Relaxed structures from a DFT study of NMe3 adsorbed on amorphous SiO2 with 2.1 OSiMe3 and 2.1 OH per nm²

They can include metastable forms and reference structures, such as a clean host or a free molecule. Learned potentials proposed many of the starting structures, and made any amorphous part.

A slab (C12H45NO60Si32), relaxed in r2SCAN+rVV10 with the first 34 atoms held:
150
Lattice="12.0481 0 0 -0.1842 12.0409 0 0 0 35" pbc="T T F"
H 6.495 8.504 5
H 1.397 2.37 5.221
H 5.891 4.253 5.189
H 11.44 11.547 5.236
O 0.269 11.591 5.618
O 0.771 2.226 5.933
O 8.161 3.645 6.092
H 10.633 4.226 6.212
Si 6.606 3.958 6.436
Si 6.571 8.685 6.449
Si 0.771 0.764 6.654
O 7.192 10.182 6.744
H 2.94 4.14 6.884
Si 9.444 3.98 7.027
O 5.941 2.668 7.147
O 7.549 7.546 7.092
O 5.076 8.57 7.086
O 2.237 0.405 7.21
O 6.488 5.182 7.481
O 9.145 0.083 7.704
O 11.695 0.874 7.784
O 9.067 5.368 7.81
O 3.884 10.753 7.875
O 9.703 2.679 7.951
Si 7.654 6.183 7.968
Si 7.948 10.878 8
Si 3.326 0.06 8.346
Si 10.2 1.178 8.301
Si 4.285 9.267 8.312
O 8.806 9.659 8.647
O 2.967 8.441 8.835
O 6.863 11.426 9.101
O 5.329 9.28 9.562
O 2.308 11.819 9.685
Si 3.013 4.297 8.332
O 3.016 5.893 8.46
O 4.473 1.162 8.66
Si 5.365 2.514 8.667
O 4.383 3.743 8.99
O 1.802 3.602 9.16
O 7.321 6.445 9.528
Si 2.854 7.019 9.575
O 6.537 2.614 9.799
O 10.344 1.098 9.907
Si 9.206 9.476 10.209
O 1.416 6.785 10.288
O 10.684 10.032 10.461
O 11.739 3.265 10.576
O 4.145 7.025 10.573
Si 1.308 3.321 10.681
O 9.017 7.967 10.721
Si 7.103 11.476 10.701
O 9.044 3.163 10.797
Si 10.46 2.353 10.941
Si 4.971 8.395 10.912
Si 7.606 2.428 11.007
Si 7.675 7.081 10.965
Si 2.015 0.297 11.137
O 7.939 0.848 11.074
O 8.179 10.352 11.104
O 1.978 1.929 11.218
O 0.332 11.822 11.378
O 6.415 7.98 11.51
O 1.716 4.579 11.652
O 5.851 11.262 11.7
Si 1.185 6.124 11.761
O 3.965 9.245 11.849
Si 11.411 10.61 11.783
O 7.989 6 12.105
O 0.222 9.35 12.314
O 2.781 11.638 12.255
O 10.728 1.819 12.434
O 11.728 6.137 12.363
O 7.091 2.762 12.509
O 1.956 7.202 12.723
O 10.315 11.24 12.825
Si 3.359 10.28 12.938
Si 1.142 8.489 13.338
H 7.954 10.227 13.336
Si 5.949 11.217 13.346
Si 10.29 0.692 13.501
Si 8.35 6.165 13.695
Si 7.339 1.834 13.838
H 4.316 3.18 13.75
O 9.737 7.012 13.819
O 7.134 10.226 13.846
O 6.213 0.684 13.882
O 8.748 1.037 13.881
H 5.146 4.735 13.887
Si 11.275 6.546 13.897
O 2.247 9.54 13.859
O 4.561 10.662 13.934
H 6.959 7.853 14.275
O 8.661 4.744 14.352
O 0.112 7.844 14.402
C 4.607 3.969 14.45
O 7.163 6.934 14.485
H 7.999 4.143 14.731
O 11.18 0.749 14.828
H 3.69 4.427 14.828
O 11.577 5.331 14.882
H 4.435 8.154 14.879
O 7.097 2.756 15.142
H 10.54 9.672 15.228
H 3.129 7.098 15.454
H 4.822 6.584 15.597
C 4.147 7.434 15.666
H 9.061 10.493 15.745
H 0.502 2.656 15.812
Si 5.644 3.287 15.838
H 1.259 10.994 15.812
H 4.492 1.096 15.94
C 10.108 10.308 16.003
H 1.869 3.745 16.054
Si 11.049 11.898 16.241
C 0.894 3.45 16.451
Si 11.789 4.908 16.471
H 3.542 9.962 16.461
H 6.735 5.373 16.565
H 5.91 9.237 16.601
C 0.794 11.586 16.603
H 1.534 0.482 16.688
C 4.812 1.846 16.666
H 9.645 3.681 16.666
H 2.276 8.792 16.887
H 10.112 9.734 16.934
N 4.213 8.009 16.996
C 6.166 4.581 17.059
H 1.525 6.538 17.061
C 3.288 9.121 17.129
H 3.927 2.188 17.21
C 10.13 4.497 17.203
H 9.466 5.364 17.151
H 6.255 7.603 17.207
H 9.393 1.113 17.31
H -0.077 7.249 17.274
C 5.566 8.444 17.292
H 5.477 1.361 17.385
C 0.505 6.333 17.396
H 1.053 3.042 17.453
H 5.303 5.048 17.54
H 0.918 11.037 17.54
C 10.419 0.852 17.585
H 10.955 1.779 17.789
H 6.798 4.147 17.837
H 3.296 9.486 18.159
H 10.224 4.21 18.254
H 5.613 8.835 18.31
H 10.377 0.276 18.513
H 0.554 6.109 18.466

A slab (C12H45NO60Si32), relaxed in r2SCAN+rVV10 with the first 34 atoms held:
150
Lattice="12.0481 0 0 -0.1842 12.0409 0 0 0 35" pbc="T T F"
H 6.495 8.504 5
H 1.397 2.37 5.221
H 5.891 4.253 5.189
H 11.44 11.547 5.236
O 0.269 11.591 5.618
O 0.771 2.226 5.933
O 8.161 3.645 6.092
H 10.633 4.226 6.212
Si 6.606 3.958 6.436
Si 6.571 8.685 6.449
Si 0.771 0.764 6.654
O 7.192 10.182 6.744
H 2.94 4.14 6.884
Si 9.444 3.98 7.027
O 5.941 2.668 7.147
O 7.549 7.546 7.092
O 5.076 8.57 7.086
O 2.237 0.405 7.21
O 6.488 5.182 7.481
O 9.145 0.083 7.704
O 11.695 0.874 7.784
O 9.067 5.368 7.81
O 3.884 10.753 7.875
O 9.703 2.679 7.951
Si 7.654 6.183 7.968
Si 7.948 10.878 8
Si 3.326 0.06 8.346
Si 10.2 1.178 8.301
Si 4.285 9.267 8.312
O 8.806 9.659 8.647
O 2.967 8.441 8.835
O 6.863 11.426 9.101
O 5.329 9.28 9.562
O 2.308 11.819 9.685
Si 3.013 4.297 8.332
O 3.017 5.893 8.458
O 4.473 1.162 8.66
Si 5.365 2.514 8.666
O 4.383 3.743 8.99
O 1.802 3.603 9.16
O 7.32 6.444 9.527
Si 2.854 7.019 9.574
O 6.538 2.613 9.798
O 10.344 1.098 9.907
Si 9.206 9.475 10.209
O 1.416 6.783 10.287
O 10.684 10.031 10.46
O 11.739 3.265 10.576
O 4.144 7.024 10.573
Si 1.308 3.321 10.681
O 9.017 7.967 10.721
Si 7.103 11.475 10.701
O 9.044 3.163 10.796
Si 10.46 2.353 10.941
Si 4.971 8.394 10.912
Si 7.606 2.428 11.006
Si 7.675 7.08 10.965
Si 2.015 0.297 11.137
O 7.939 0.848 11.075
O 8.179 10.351 11.103
O 1.978 1.929 11.218
O 0.331 11.822 11.378
O 6.414 7.98 11.51
O 1.716 4.579 11.652
O 5.85 11.26 11.698
Si 1.185 6.124 11.76
O 3.965 9.245 11.848
Si 11.408 10.611 11.783
O 7.987 5.999 12.105
O 0.217 9.351 12.318
O 2.78 11.638 12.255
O 10.727 1.821 12.435
O 11.728 6.136 12.362
O 7.09 2.764 12.507
O 1.955 7.203 12.72
O 10.311 11.242 12.822
Si 3.358 10.279 12.937
Si 1.14 8.489 13.338
H 7.953 10.226 13.333
Si 5.948 11.216 13.344
Si 10.287 0.693 13.5
H 4.303 3.151 13.738
Si 8.348 6.169 13.695
Si 7.335 1.836 13.837
O 9.737 7.011 13.817
O 7.133 10.226 13.843
O 6.212 0.684 13.877
O 8.746 1.042 13.881
H 5.123 4.712 13.864
Si 11.274 6.544 13.896
O 2.245 9.541 13.858
O 4.56 10.661 13.934
H 6.959 7.863 14.268
C 4.587 3.946 14.432
O 8.653 4.749 14.359
O 0.112 7.841 14.403
O 7.162 6.945 14.481
H 7.988 4.147 14.732
O 11.177 0.746 14.828
H 3.667 4.401 14.805
H 4.417 8.138 14.843
O 11.573 5.329 14.882
O 7.086 2.758 15.139
H 10.535 9.669 15.22
H 3.112 7.085 15.426
H 4.805 6.569 15.562
C 4.131 7.42 15.633
H 9.052 10.488 15.732
H 0.48 2.647 15.812
Si 5.627 3.28 15.827
H 1.249 10.995 15.821
H 4.493 1.08 15.939
C 10.098 10.303 15.994
H 1.856 3.725 16.054
Si 11.036 11.894 16.241
H 3.53 9.95 16.434
C 0.879 3.438 16.451
Si 11.786 4.906 16.471
H 6.708 5.374 16.545
H 5.897 9.227 16.556
C 0.779 11.582 16.613
H 1.518 0.477 16.708
C 4.803 1.839 16.661
H 9.634 3.694 16.673
H 2.266 8.778 16.863
H 10.099 9.728 16.925
C 6.136 4.585 17.041
N 4.204 7.996 16.962
H 1.536 6.521 17.056
C 3.28 9.107 17.101
H 3.912 2.177 17.196
C 10.125 4.509 17.207
H 9.466 5.38 17.153
H 6.249 7.593 17.16
C 5.559 8.433 17.25
H 9.372 1.108 17.292
H -0.06 7.247 17.27
H 5.467 1.365 17.387
C 0.516 6.326 17.393
H 1.034 3.03 17.453
H 5.269 5.055 17.513
H 0.897 11.026 17.547
C 10.395 0.848 17.578
H 10.928 1.776 17.786
H 6.763 4.158 17.828
H 3.292 9.47 18.131
H 10.219 4.224 18.258
H 5.612 8.824 18.267
H 10.345 0.273 18.506
H 0.564 6.103 18.462

A slab (C12H45NO60Si32), relaxed in r2SCAN+rVV10 with the first 34 atoms held:
150
Lattice="12.0481 0 0 -0.1842 12.0409 0 0 0 35" pbc="T T F"
H 6.495 8.504 5
H 1.397 2.37 5.221
H 5.891 4.253 5.189
H 11.44 11.547 5.236
O 0.269 11.591 5.618
O 0.771 2.226 5.933
O 8.161 3.645 6.092
H 10.633 4.226 6.212
Si 6.606 3.958 6.436
Si 6.571 8.685 6.449
Si 0.771 0.764 6.654
O 7.192 10.182 6.744
H 2.94 4.14 6.884
Si 9.444 3.98 7.027
O 5.941 2.668 7.147
O 7.549 7.546 7.092
O 5.076 8.57 7.086
O 2.237 0.405 7.21
O 6.488 5.182 7.481
O 9.145 0.083 7.704
O 11.695 0.874 7.784
O 9.067 5.368 7.81
O 3.884 10.753 7.875
O 9.703 2.679 7.951
Si 7.654 6.183 7.968
Si 7.948 10.878 8
Si 3.326 0.06 8.346
Si 10.2 1.178 8.301
Si 4.285 9.267 8.312
O 8.806 9.659 8.647
O 2.967 8.441 8.835
O 6.863 11.426 9.101
O 5.329 9.28 9.562
O 2.308 11.819 9.685
Si 3.013 4.297 8.332
O 3.016 5.893 8.459
O 4.473 1.162 8.661
Si 5.365 2.514 8.666
O 4.383 3.744 8.99
O 1.802 3.603 9.16
O 7.32 6.445 9.527
Si 2.853 7.019 9.575
O 6.537 2.614 9.799
O 10.344 1.099 9.907
Si 9.206 9.475 10.208
O 1.415 6.783 10.288
O 10.684 10.031 10.457
O 11.739 3.265 10.577
O 4.144 7.024 10.573
Si 1.308 3.321 10.681
O 9.016 7.968 10.722
Si 7.103 11.475 10.701
O 9.043 3.162 10.799
Si 10.46 2.353 10.942
Si 4.97 8.395 10.912
Si 7.605 2.428 11.007
Si 7.674 7.081 10.964
Si 2.015 0.297 11.137
O 7.938 0.848 11.075
O 8.179 10.352 11.103
O 1.978 1.929 11.218
O 0.333 11.821 11.379
O 6.413 7.98 11.51
O 1.718 4.579 11.652
O 5.85 11.26 11.698
Si 1.185 6.123 11.761
O 3.962 9.245 11.847
Si 11.409 10.61 11.781
O 7.988 6 12.105
O 0.215 9.347 12.315
O 2.782 11.64 12.254
O 10.727 1.819 12.435
O 11.73 6.131 12.368
O 7.089 2.762 12.509
O 1.955 7.204 12.72
O 10.31 11.239 12.82
Si 3.357 10.28 12.936
Si 1.139 8.489 13.338
H 7.95 10.222 13.33
Si 5.947 11.214 13.345
Si 10.286 0.689 13.498
Si 8.347 6.169 13.695
Si 7.335 1.833 13.837
H 4.274 3.079 13.794
O 9.737 7.008 13.82
O 7.132 10.223 13.842
O 6.21 0.682 13.88
O 8.745 1.036 13.878
H 5.071 4.654 13.883
Si 11.276 6.543 13.901
O 2.242 9.544 13.856
O 4.559 10.658 13.933
H 6.955 7.862 14.264
O 8.649 4.747 14.356
O 0.112 7.842 14.403
C 4.56 3.888 14.473
O 7.162 6.945 14.48
H 7.984 4.146 14.729
O 11.174 0.74 14.829
H 4.398 8.108 14.812
H 3.64 4.334 14.858
O 11.577 5.332 14.892
O 7.092 2.753 15.142
H 10.533 9.666 15.229
H 3.09 7.064 15.406
H 4.781 6.545 15.548
C 4.11 7.399 15.61
H 9.036 10.476 15.715
H 0.438 2.65 15.843
Si 5.638 3.258 15.854
H 1.226 11.008 15.877
H 4.559 1.034 16.014
C 10.079 10.3 15.993
H 1.829 3.701 16.121
Si 11.003 11.898 16.249
H 3.51 9.941 16.396
C 0.836 3.433 16.491
Si 11.77 4.921 16.488
H 6.692 5.38 16.528
H 5.876 9.215 16.518
C 4.862 1.81 16.72
H 9.598 3.744 16.689
C 0.739 11.593 16.661
H 1.473 0.49 16.767
H 2.245 8.77 16.827
N 4.183 7.989 16.934
H 10.07 9.728 16.926
C 6.144 4.587 17.043
H 9.452 5.438 17.147
H 1.545 6.509 17.077
H 6.228 7.587 17.137
C 3.258 9.1 17.065
H 9.306 1.111 17.237
C 10.097 4.559 17.216
C 5.538 8.427 17.218
H 3.971 2.133 17.267
H -0.04 7.265 17.265
H 5.55 1.363 17.442
C 0.517 6.335 17.403
H 0.958 3.021 17.497
H 5.275 5.046 17.522
C 10.322 0.858 17.556
H 0.839 11.036 17.597
H 10.844 1.791 17.773
H 6.791 4.182 17.825
H 3.268 9.467 18.094
H 5.59 8.829 18.232
H 10.181 4.286 18.271
H 10.246 0.29 18.486
H 0.549 6.122 18.475

A slab (C12H45NO60Si32), relaxed in r2SCAN+rVV10 with the first 34 atoms held:
150
Lattice="12.0481 0 0 -0.1842 12.0409 0 0 0 35" pbc="T T F"
H 6.495 8.504 5
H 1.397 2.37 5.221
H 5.891 4.253 5.189
H 11.44 11.547 5.236
O 0.269 11.591 5.618
O 0.771 2.226 5.933
O 8.161 3.645 6.092
H 10.633 4.226 6.212
Si 6.606 3.958 6.436
Si 6.571 8.685 6.449
Si 0.771 0.764 6.654
O 7.192 10.182 6.744
H 2.94 4.14 6.884
Si 9.444 3.98 7.027
O 5.941 2.668 7.147
O 7.549 7.546 7.092
O 5.076 8.57 7.086
O 2.237 0.405 7.21
O 6.488 5.182 7.481
O 9.145 0.083 7.704
O 11.695 0.874 7.784
O 9.067 5.368 7.81
O 3.884 10.753 7.875
O 9.703 2.679 7.951
Si 7.654 6.183 7.968
Si 7.948 10.878 8
Si 3.326 0.06 8.346
Si 10.2 1.178 8.301
Si 4.285 9.267 8.312
O 8.806 9.659 8.647
O 2.967 8.441 8.835
O 6.863 11.426 9.101
O 5.329 9.28 9.562
O 2.308 11.819 9.685
Si 3.014 4.296 8.331
O 3.019 5.893 8.451
O 4.473 1.162 8.661
Si 5.365 2.514 8.667
O 4.383 3.744 8.99
O 1.805 3.602 9.162
O 7.329 6.429 9.534
Si 2.854 7.017 9.568
O 6.535 2.615 9.803
O 10.338 1.092 9.908
Si 9.207 9.472 10.209
O 1.412 6.779 10.271
O 10.689 10.019 10.465
O 11.736 3.256 10.568
O 4.144 7.019 10.567
Si 1.304 3.317 10.681
O 9.014 7.964 10.72
Si 7.104 11.477 10.7
O 9.043 3.162 10.795
Si 10.457 2.348 10.939
Si 4.969 8.391 10.906
Si 7.604 2.433 11.011
Si 7.672 7.078 10.97
Si 2.014 0.292 11.14
O 7.931 0.851 11.085
O 8.185 10.357 11.1
O 1.974 1.925 11.22
O 0.331 11.816 11.383
O 6.414 7.988 11.495
O 1.695 4.58 11.653
Si 1.169 6.128 11.745
O 5.849 11.258 11.693
O 3.961 9.24 11.84
Si 11.405 10.607 11.789
O 7.973 6.028 12.148
O 11.706 6.167 12.333
O 0.211 9.356 12.347
O 2.778 11.629 12.259
O 10.724 1.821 12.436
O 7.102 2.782 12.517
O 1.951 7.198 12.705
O 10.295 11.243 12.815
Si 3.365 10.269 12.936
Si 1.146 8.478 13.344
Si 5.952 11.222 13.337
H 7.994 10.306 13.352
Si 10.283 0.692 13.501
Si 8.288 6.338 13.732
Si 7.331 1.847 13.845
O 9.737 7.075 13.818
O 7.157 10.246 13.831
O 6.214 0.689 13.868
O 8.747 1.053 13.892
Si 11.257 6.555 13.875
O 2.264 9.519 13.861
O 4.575 10.645 13.927
H 7.077 8.224 14.143
H 4.353 4.216 14.38
O 7.151 7.289 14.381
O 0.128 7.818 14.409
O 8.463 4.995 14.576
H 7.821 4.281 14.701
O 11.185 0.726 14.821
O 11.522 5.303 14.82
H 5.534 5.395 14.968
O 7.088 2.773 15.137
H 10.489 9.656 15.186
C 4.872 4.58 15.272
H 4.384 7.78 15.407
H 4.195 1.419 15.532
H 0.527 2.569 15.58
H 1.914 3.66 15.662
H 1.278 10.879 15.715
H 9.056 10.504 15.784
H 4.132 5.018 15.949
C 10.108 10.288 15.991
Si 5.797 3.22 16.135
C 0.994 3.359 16.171
H 2.861 8.233 16.197
Si 11.099 11.849 16.216
C 3.947 8.241 16.296
H 4.273 9.296 16.33
C 4.707 1.745 16.44
Si 11.912 4.822 16.358
C 0.848 11.487 16.514
H 1.615 0.367 16.58
H 9.754 3.659 16.698
H 6.242 7.053 16.73
H 5.271 0.893 16.828
H 1.745 6.373 16.806
H 10.139 9.694 16.91
H 1.275 2.943 17.142
H 3.945 2.006 17.179
C 10.32 4.425 17.231
C 0.759 6.195 17.242
H 0.2 7.134 17.213
H 9.693 5.32 17.272
H 9.53 1.107 17.377
H 7.277 4.64 17.499
N 4.34 7.501 17.482
H 0.982 10.939 17.451
C 10.557 0.81 17.605
C 5.786 7.496 17.616
C 6.588 3.818 17.702
H 6.194 8.519 17.728
H 11.133 1.717 17.792
H 7.149 3.023 18.197
H 10.487 4.082 18.255
H 0.912 5.927 18.291
H 5.827 4.184 18.396
H 10.539 0.226 18.529
H 6.076 6.916 18.494
H 2.635 8.054 18.556
C 3.721 8.076 18.661
H 4.032 9.125 18.826
H 3.997 7.497 19.544
